Relaxed structures: Si0.9375Sn0.0625/Si0.3125Ge0.6875 on Si0.5Ge0.5(001)

Each layer is strained to the substrate's lattice, and an alloy is one quasirandom cell.

A superlattice of the two layers (Ge34Si60Sn2), relaxed in r2SCAN:
96
Lattice="7.8362 0 0 0 7.8362 0 0 0 33.1977" pbc="T T T"
Si 3.92 0.018 0.715
Si 3.924 3.898 0.684
Si 7.828 3.913 0.733
Si 7.833 0.003 0.763
Si 1.972 3.917 2.016
Si 5.863 0 2.082
Si 5.863 3.915 2.065
Si 1.971 7.835 2.073
Si 1.975 1.989 3.371
Si 5.86 1.962 3.417
Si 1.967 5.844 3.383
Si 5.866 5.872 3.426
Si 0.021 1.981 4.695
Si 0.02 5.851 4.74
Si 3.894 1.98 4.76
Si 3.894 5.852 4.762
Si 0.112 0.026 5.992
Si 3.797 7.835 6.048
Si 0.003 3.884 6.1
Si 3.914 3.915 6.153
Si 1.929 0.025 7.467
Sn 5.896 0.023 7.481
Si 1.935 3.898 7.476
Si 5.901 3.887 7.482
Si 1.843 5.878 8.763
Si 1.953 1.966 8.873
Si 6.003 5.75 8.873
Si 5.875 2.077 8.983
Si 0.02 1.984 10.267
Si 3.893 1.99 10.284
Si 0.032 5.853 10.26
Sn 3.895 5.858 10.269
Si 0.003 0.004 11.589
Si 0.034 3.915 11.64
Si 3.919 0.12 11.704
Si 3.892 3.807 11.759
Si 1.933 0.024 12.99
Si 5.907 0.024 12.985
Si 1.931 3.898 13.05
Si 5.909 3.899 13.004
Si 1.949 5.891 14.334
Si 5.89 5.887 14.322
Si 1.921 1.948 14.376
Si 5.919 1.953 14.361
Si 3.921 1.952 15.646
Si 3.92 5.887 15.644
Si 0 1.95 15.747
Si 0.001 5.889 15.702
Ge 3.898 0.002 17.041
Si -0.001 3.924 17.044
Ge 3.921 3.919 17.019
Si 0.02 7.832 17.078
Si 1.945 0.004 18.439
Ge 1.937 3.916 18.443
Ge 5.894 0.001 18.454
Ge 5.902 3.918 18.451
Ge 1.956 5.908 19.841
Ge 1.974 1.929 19.871
Ge 5.862 1.957 19.9
Ge 5.881 5.88 19.884
Ge 0.006 1.93 21.325
Si 3.911 1.956 21.283
Ge 0.014 5.91 21.305
Ge 3.905 5.88 21.292
Ge 3.912 0.031 22.702
Ge 0.011 3.93 22.717
Ge 3.906 3.887 22.698
Si 0.006 7.827 22.721
Ge 1.93 0.004 24.139
Ge 5.877 3.942 24.139
Ge 5.905 7.813 24.114
Ge 1.958 3.914 24.166
Ge 5.918 1.95 25.545
Si 1.922 1.954 25.538
Si 1.976 5.883 25.531
Si 5.861 5.887 25.536
Ge 3.887 1.948 26.893
Si 0.033 1.955 26.946
Ge 0.007 5.88 26.923
Si 3.914 5.889 26.87
Si 0.033 0.024 28.31
Si 0.008 3.893 28.292
Ge 3.913 3.95 28.275
Ge 3.885 7.804 28.307
Ge 5.904 0.006 29.682
Ge 1.936 3.919 29.702
Ge 5.902 3.911 29.687
Si 1.935 7.834 29.702
Ge 1.982 1.93 31.123
Ge 5.853 1.953 31.136
Ge 1.94 5.905 31.11
Ge 5.896 5.882 31.11
Si 3.917 1.949 32.542
Ge 3.921 5.886 32.527
Ge 7.835 1.949 32.557
Ge 7.832 5.885 32.573
